Relaxed structures from a DFT study of the etch step COF2(g) → COF (on 1 Ga and 1 N) + F (on 1 Ga) (COF2 breaking its C-F bond) on bare GaN(10-10)

They can include metastable forms, forms that only their symmetry keeps from distorting, and reference structures, such as a clean host or a free molecule. Many lattices were held, and may come from another functional. Learned potentials proposed many of the starting structures, and made any amorphous part.

A slab (1 C, 2 F, 48 Ga, 48 N and 1 O atoms), relaxed in r2SCAN+rVV10 with the first 48 atoms held:
100
Lattice="10.8451 0 0 -4.9375 9.0948 0 0 0 25" pbc="T T F"
N 8.517 0.959 6
N 0.464 2.475 6
N 3.256 3.991 6
N 6.048 5.507 6
N -2.005 7.022 6
N 0.787 8.538 6
Ga 1.319 0.9 6.248
Ga 4.111 2.416 6.248
Ga 6.903 3.932 6.249
Ga -1.15 5.448 6.248
Ga 1.642 6.963 6.248
Ga 4.434 8.479 6.248
Ga 6.825 0.746 6.797
Ga -1.228 2.262 6.797
Ga 1.564 3.777 6.797
Ga 4.356 5.293 6.797
Ga -3.697 6.809 6.797
Ga -0.904 8.325 6.797
N 3.105 0.939 6.881
N 5.897 2.455 6.882
N -2.155 3.97 6.882
N 0.637 5.486 6.881
N 3.429 7.002 6.881
N -4.624 8.518 6.881
N 7.118 0.207 8.729
N -0.935 1.723 8.729
N 1.857 3.238 8.729
N 4.649 4.754 8.729
N -3.404 6.27 8.729
N -0.612 7.786 8.729
Ga -0.011 0.02 8.779
Ga 2.781 1.536 8.779
Ga 5.574 3.052 8.779
Ga -2.48 4.567 8.779
Ga 0.313 6.083 8.779
Ga 3.105 7.599 8.779
N 1.699 0.199 9.649
Ga 8.215 1.515 9.622
N 4.491 1.715 9.649
Ga 0.163 3.03 9.622
N 7.283 3.232 9.65
Ga 2.955 4.546 9.622
N -0.77 4.747 9.649
Ga 5.747 6.062 9.622
N 2.023 6.262 9.649
Ga -2.306 7.577 9.622
N 4.815 7.778 9.649
Ga 0.486 9.093 9.622
Ga 1.391 0.769 11.497
N 8.526 0.961 11.479
Ga 4.186 2.277 11.508
N 0.464 2.476 11.474
Ga 6.985 3.787 11.513
N 3.25 3.986 11.478
Ga -1.072 5.298 11.51
N 6.051 5.506 11.488
Ga 1.716 6.818 11.513
N -2.004 7.017 11.483
Ga 4.509 8.336 11.507
N 0.786 8.537 11.487
Ga 6.816 0.78 12.352
N 3.083 0.942 12.412
Ga -1.238 2.311 12.374
N 5.882 2.479 12.399
Ga 1.528 3.816 12.371
N -2.174 4.007 12.412
Ga 4.334 5.32 12.353
N 0.612 5.524 12.41
Ga -3.703 6.826 12.361
N 3.415 7.027 12.399
Ga -0.916 8.336 12.359
N -4.616 8.54 12.412
N 7.131 0.175 14.246
N 9.909 1.702 14.216
N 1.874 3.227 14.209
N 4.665 4.724 14.248
Ga 2.846 1.586 14.264
Ga 5.605 3.024 14.334
N -3.372 6.254 14.285
Ga 3.106 7.553 14.335
N -0.62 7.749 14.284
Ga 5.813 9.086 14.263
Ga -2.403 4.51 14.37
Ga 0.315 5.987 14.368
Ga 5.355 0.133 14.892
Ga 8.142 1.658 14.887
Ga 2.87 4.682 14.888
Ga 5.668 6.189 14.896
Ga -2.371 7.691 14.949
N 4.501 1.711 15.118
N 7.284 3.236 15.141
N 2.013 6.261 15.141
N 4.808 7.764 15.114
N 1.66 0.266 15.186
Ga 0.164 3.032 15.16
N -0.729 4.669 15.184
C 1.379 0.782 16.54
O 0.783 1.945 16.605
F 2.583 0.794 17.231
F -4.283 8.9 17.207

A slab (1 C, 2 F, 48 Ga, 48 N and 1 O atoms), relaxed in r2SCAN+rVV10 with the first 48 atoms held:
100
Lattice="10.8451 0 0 -4.9375 9.0948 0 0 0 25" pbc="T T F"
N 8.517 0.959 6
N 0.464 2.475 6
N 3.256 3.991 6
N 6.048 5.507 6
N -2.005 7.022 6
N 0.787 8.538 6
Ga 1.319 0.9 6.248
Ga 4.111 2.416 6.248
Ga 6.903 3.932 6.249
Ga -1.15 5.448 6.248
Ga 1.642 6.963 6.248
Ga 4.434 8.479 6.248
Ga 6.825 0.746 6.797
Ga -1.228 2.262 6.797
Ga 1.564 3.777 6.797
Ga 4.356 5.293 6.797
Ga -3.697 6.809 6.797
Ga -0.904 8.325 6.797
N 3.105 0.939 6.881
N 5.897 2.455 6.882
N -2.155 3.97 6.882
N 0.637 5.486 6.881
N 3.429 7.002 6.881
N -4.624 8.518 6.881
N 7.118 0.207 8.729
N -0.935 1.723 8.729
N 1.857 3.238 8.729
N 4.649 4.754 8.729
N -3.404 6.27 8.729
N -0.612 7.786 8.729
Ga -0.011 0.02 8.779
Ga 2.781 1.536 8.779
Ga 5.574 3.052 8.779
Ga -2.48 4.567 8.779
Ga 0.313 6.083 8.779
Ga 3.105 7.599 8.779
N 1.699 0.199 9.649
Ga 8.215 1.515 9.622
N 4.491 1.715 9.649
Ga 0.163 3.03 9.622
N 7.283 3.232 9.65
Ga 2.955 4.546 9.622
N -0.77 4.747 9.649
Ga 5.747 6.062 9.622
N 2.023 6.262 9.649
Ga -2.306 7.577 9.622
N 4.815 7.778 9.649
Ga 0.486 9.093 9.622
Ga 1.392 0.77 11.488
N 8.522 0.957 11.48
Ga 4.19 2.277 11.503
N 0.463 2.477 11.477
Ga 6.977 3.79 11.515
N 3.255 3.988 11.48
Ga -1.072 5.301 11.512
N 6.053 5.512 11.488
Ga 1.718 6.826 11.514
N -2.003 7.016 11.474
Ga 4.507 8.332 11.501
N 0.78 8.539 11.487
Ga 6.809 0.774 12.356
N 3.081 0.938 12.4
Ga -1.248 2.313 12.359
N 5.875 2.475 12.412
Ga 1.531 3.826 12.358
N 8.665 4.005 12.408
Ga 4.343 5.323 12.355
N 0.618 5.526 12.408
Ga -3.679 6.819 12.389
N 3.421 7.031 12.412
Ga -0.924 8.317 12.386
N -4.61 8.536 12.396
Ga 2.862 1.573 14.221
N 9.915 1.684 14.212
N 1.884 3.214 14.208
Ga 5.805 9.059 14.21
N 7.13 0.175 14.257
N 4.666 4.724 14.256
N -3.372 6.277 14.269
N -0.639 7.763 14.259
Ga 5.59 3.011 14.352
Ga -2.436 4.535 14.365
Ga 0.307 6.029 14.366
Ga 3.119 7.559 14.353
Ga 5.343 0.109 14.895
Ga 8.139 1.661 14.885
Ga 2.871 4.688 14.883
Ga 5.692 6.185 14.898
Ga 0.138 3.078 15.045
N 7.279 3.232 15.141
N -0.738 4.682 15.13
N 2.017 6.263 15.141
N 1.67 0.246 15.243
N 4.477 1.693 15.152
Ga -2.293 7.554 15.226
N 4.833 7.774 15.152
C 1.302 0.821 16.404
O 0.756 1.926 16.577
F -1.979 7.111 16.904
F 1.52 0.14 17.509

A slab (1 C, 2 F, 48 Ga, 48 N and 1 O atoms), relaxed in r2SCAN+rVV10 with the first 48 atoms held:
100
Lattice="10.8451 0 0 -4.9375 9.0948 0 0 0 25" pbc="T T F"
N 8.517 0.959 6
N 0.464 2.475 6
N 3.256 3.991 6
N 6.048 5.507 6
N -2.005 7.022 6
N 0.787 8.538 6
Ga 1.319 0.9 6.248
Ga 4.111 2.416 6.248
Ga 6.903 3.932 6.249
Ga -1.15 5.448 6.248
Ga 1.642 6.963 6.248
Ga 4.434 8.479 6.248
Ga 6.825 0.746 6.797
Ga -1.228 2.262 6.797
Ga 1.564 3.777 6.797
Ga 4.356 5.293 6.797
Ga -3.697 6.809 6.797
Ga -0.904 8.325 6.797
N 3.105 0.939 6.881
N 5.897 2.455 6.882
N -2.155 3.97 6.882
N 0.637 5.486 6.881
N 3.429 7.002 6.881
N -4.624 8.518 6.881
N 7.118 0.207 8.729
N -0.935 1.723 8.729
N 1.857 3.238 8.729
N 4.649 4.754 8.729
N -3.404 6.27 8.729
N -0.612 7.786 8.729
Ga -0.011 0.02 8.779
Ga 2.781 1.536 8.779
Ga 5.574 3.052 8.779
Ga -2.48 4.567 8.779
Ga 0.313 6.083 8.779
Ga 3.105 7.599 8.779
N 1.699 0.199 9.649
Ga 8.215 1.515 9.622
N 4.491 1.715 9.649
Ga 0.163 3.03 9.622
N 7.283 3.232 9.65
Ga 2.955 4.546 9.622
N -0.77 4.747 9.649
Ga 5.747 6.062 9.622
N 2.023 6.262 9.649
Ga -2.306 7.577 9.622
N 4.815 7.778 9.649
Ga 0.486 9.093 9.622
Ga 1.397 0.754 11.511
N 8.517 0.957 11.482
Ga 4.187 2.274 11.513
N 0.465 2.472 11.481
Ga 6.981 3.788 11.511
N 3.256 3.99 11.482
Ga -1.073 5.305 11.508
N 6.049 5.504 11.479
Ga 1.719 6.823 11.511
N -2.003 7.021 11.48
Ga 4.513 8.335 11.511
N 0.786 8.537 11.484
Ga 6.806 0.78 12.355
N 3.089 0.967 12.41
Ga -1.245 2.291 12.351
N 5.882 2.482 12.408
Ga 1.546 3.808 12.352
N -2.166 3.997 12.407
Ga 4.34 5.329 12.353
N 0.621 5.511 12.407
Ga -3.715 6.842 12.352
N 3.413 7.03 12.408
Ga -0.927 8.359 12.358
N -4.64 8.546 12.409
N 4.664 4.731 14.248
N -3.392 6.249 14.237
N 7.131 0.184 14.252
Ga 2.795 1.502 14.347
N -0.923 1.702 14.252
Ga 5.588 3.022 14.345
N 1.866 3.215 14.251
Ga 8.374 4.542 14.329
Ga 0.335 6.059 14.328
Ga 3.122 7.57 14.345
N -0.601 7.76 14.253
Ga -4.928 9.086 14.347
Ga 5.342 0.145 14.888
Ga 8.134 1.664 14.891
Ga 0.082 3.176 14.89
Ga 2.878 4.692 14.885
Ga 5.67 6.21 14.887
Ga -2.387 7.718 14.91
N 4.487 1.722 15.149
N 7.281 3.243 15.145
N 2.02 6.267 15.145
N 4.812 7.785 15.148
N 1.695 0.206 15.157
N -0.775 4.763 15.159
F -2.146 6.374 17.077
C -1.224 5.481 17.529
F -0.071 6.11 17.538
O -1.489 4.456 18.029

A slab (1 C, 2 F, 48 Ga, 48 N and 1 O atoms), relaxed in r2SCAN+rVV10 with the first 48 atoms held:
100
Lattice="10.8451 0 0 -4.9375 9.0948 0 0 0 25" pbc="T T F"
N 8.517 0.959 6
N 0.464 2.475 6
N 3.256 3.991 6
N 6.048 5.507 6
N -2.005 7.022 6
N 0.787 8.538 6
Ga 1.319 0.9 6.248
Ga 4.111 2.416 6.248
Ga 6.903 3.932 6.249
Ga -1.15 5.448 6.248
Ga 1.642 6.963 6.248
Ga 4.434 8.479 6.248
Ga 6.825 0.746 6.797
Ga -1.228 2.262 6.797
Ga 1.564 3.777 6.797
Ga 4.356 5.293 6.797
Ga -3.697 6.809 6.797
Ga -0.904 8.325 6.797
N 3.105 0.939 6.881
N 5.897 2.455 6.882
N -2.155 3.97 6.882
N 0.637 5.486 6.881
N 3.429 7.002 6.881
N -4.624 8.518 6.881
N 7.118 0.207 8.729
N -0.935 1.723 8.729
N 1.857 3.238 8.729
N 4.649 4.754 8.729
N -3.404 6.27 8.729
N -0.612 7.786 8.729
Ga -0.011 0.02 8.779
Ga 2.781 1.536 8.779
Ga 5.574 3.052 8.779
Ga -2.48 4.567 8.779
Ga 0.313 6.083 8.779
Ga 3.105 7.599 8.779
N 1.699 0.199 9.649
Ga 8.215 1.515 9.622
N 4.491 1.715 9.649
Ga 0.163 3.03 9.622
N 7.283 3.232 9.65
Ga 2.955 4.546 9.622
N -0.77 4.747 9.649
Ga 5.747 6.062 9.622
N 2.023 6.262 9.649
Ga -2.306 7.577 9.622
N 4.815 7.778 9.649
Ga 0.486 9.093 9.622
Ga 1.393 0.77 11.497
N 8.526 0.962 11.478
Ga 4.188 2.279 11.508
N 0.465 2.477 11.475
Ga 6.987 3.788 11.513
N 3.25 3.987 11.479
Ga -1.07 5.299 11.51
N 6.051 5.507 11.487
Ga 1.718 6.82 11.513
N -2.002 7.019 11.482
Ga 4.511 8.338 11.507
N 0.787 8.539 11.488
Ga 6.817 0.782 12.354
N 3.084 0.944 12.413
Ga -1.238 2.311 12.372
N 5.884 2.48 12.399
Ga 1.529 3.817 12.373
N -2.173 4.009 12.412
Ga 4.334 5.322 12.352
N 0.614 5.524 12.41
Ga -3.701 6.828 12.359
N 3.416 7.029 12.399
Ga -0.915 8.338 12.36
N -4.614 8.542 12.412
N 7.133 0.178 14.249
N 9.909 1.704 14.214
N 1.874 3.228 14.213
N 4.667 4.726 14.246
Ga 2.848 1.588 14.265
Ga 5.607 3.026 14.334
N -3.371 6.255 14.283
Ga 3.108 7.557 14.336
N -0.619 7.751 14.285
Ga 5.814 9.089 14.263
Ga -2.403 4.512 14.37
Ga 0.316 5.989 14.368
Ga 5.356 0.134 14.894
Ga 8.145 1.661 14.892
Ga 2.872 4.685 14.887
Ga 5.669 6.192 14.892
Ga -2.37 7.692 14.948
N 4.504 1.713 15.116
N 7.286 3.238 15.143
N 2.015 6.263 15.14
N 4.81 7.767 15.115
N 1.661 0.268 15.187
Ga 0.162 3.033 15.16
N -0.728 4.672 15.184
C 1.381 0.784 16.541
O 0.759 1.934 16.606
F 2.591 0.827 17.22
F -4.253 8.89 17.221
